Relaxed structures: Fm-3m CaS(100) on Pm-3m BaSnO3(100)

1 cell of CaS(100) on 1 of BaSnO3(100), with [01-1] along [010]; the film is strained by +2.6% and +2.6% in the plane and −0.7% along its normal. The learned potential PET-MAD placed the film on the substrate, for up to three pairs of terminations. DFT then relaxed up to 6 Å on each side of the interface, with the rest of the substrate held and the rest of the film rigid, and the same atoms of each slab alone.

The interface (5 Ba, 7 Ca, 15 O, 7 S and 5 Sn atoms), relaxed in r2SCAN+rVV10:
39
Lattice="4.1233 0 0 0 4.1233 0 0 0 51.2" pbc="T T F"
O 2.059 2.06 6.71
Ba 0.001 4.122 6.834
Sn 2.061 2.059 8.749
O 0 2.06 8.77
O 2.062 4.122 8.77
O 2.061 2.062 10.819
Ba 4.121 4.12 10.848
O 2.062 0 12.883
O 0 2.062 12.883
Sn 2.062 2.062 12.883
Ba 0 0 14.944
O 2.062 2.062 14.944
O 2.062 0 17.006
O 0 2.062 17.006
Sn 2.062 2.062 17.006
Ba 0 0 19.067
O 2.062 2.062 19.067
O 2.062 0 21.128
O 0 2.062 21.128
Sn 2.062 2.062 21.125
Ba 0 0.001 23.192
O 2.062 2.063 23.181
Sn 2.062 2.063 25.235
O 2.063 0.001 25.265
O 0 2.062 25.265
Ca 4.122 0.003 27.211
S 2.061 2.064 27.696
S 4.122 0.004 30.314
Ca 2.061 2.066 30.421
Ca 4.122 0.005 33.177
S 2.061 2.067 33.177
S 4.122 0.005 35.998
Ca 2.061 2.067 35.998
Ca 4.122 0.005 38.819
S 2.061 2.067 38.819
S 4.121 0.004 41.62
Ca 2.064 2.067 41.655
Ca 0.002 0.002 44.385
S 2.063 2.065 44.468

The strained slab of Fm-3m CaS(100) alone (7 Ca and 7 S atoms), relaxed in r2SCAN+rVV10:
14
Lattice="4.1233 0 0 0 4.1233 0 0 0 30.24" pbc="T T F"
S 2.059 2.079 6.65
Ca 4.122 0.015 6.737
S 4.119 0.017 9.495
Ca 2.058 2.078 9.463
Ca 4.121 0.018 12.299
S 2.059 2.08 12.299
S 4.121 0.018 15.12
Ca 2.059 2.08 15.12
Ca 4.121 0.018 17.941
S 2.059 2.08 17.941
S 4.119 0.018 20.742
Ca 2.062 2.08 20.777
Ca 0 0.015 23.507
S 2.061 2.078 23.59

The interface (5 Ba, 7 Ca, 15 O, 7 S and 5 Sn atoms), relaxed in r2SCAN+rVV10:
39
Lattice="4.1233 0 0 0 4.1233 0 0 0 51.2" pbc="T T F"
Sn 2.06 2.06 6.575
O 4.122 2.059 6.557
O 2.064 4.122 6.557
Ba 4.122 4.12 8.548
O 2.062 2.061 8.601
O 0.001 2.061 10.658
Sn 2.062 2.06 10.663
O 2.064 4.122 10.658
Ba 0 0 12.718
O 2.062 2.062 12.718
O 2.062 0 14.78
O 0 2.062 14.78
Sn 2.062 2.062 14.78
Ba 0 0 16.841
O 2.062 2.062 16.841
O 2.062 0 18.903
O 0 2.062 18.903
Sn 2.062 2.062 18.903
Ba 0 0 20.935
O 2.062 2.062 20.963
O 2.061 0 22.982
O 0 2.062 22.982
Sn 2.061 2.062 23.044
Ba 0 0 24.867
O 2.061 2.062 25.125
Ca 2.061 2.062 27.644
S 4.122 0 27.824
S 2.06 2.062 30.532
Ca 4.122 0 30.589
S 4.122 0 33.373
Ca 2.06 2.062 33.373
Ca 4.122 0 36.194
S 2.06 2.062 36.194
S 4.122 0 39.016
Ca 2.06 2.062 39.016
S 2.059 2.061 41.817
Ca 0.001 0 41.852
Ca 2.063 2.059 44.581
S 0 4.122 44.665
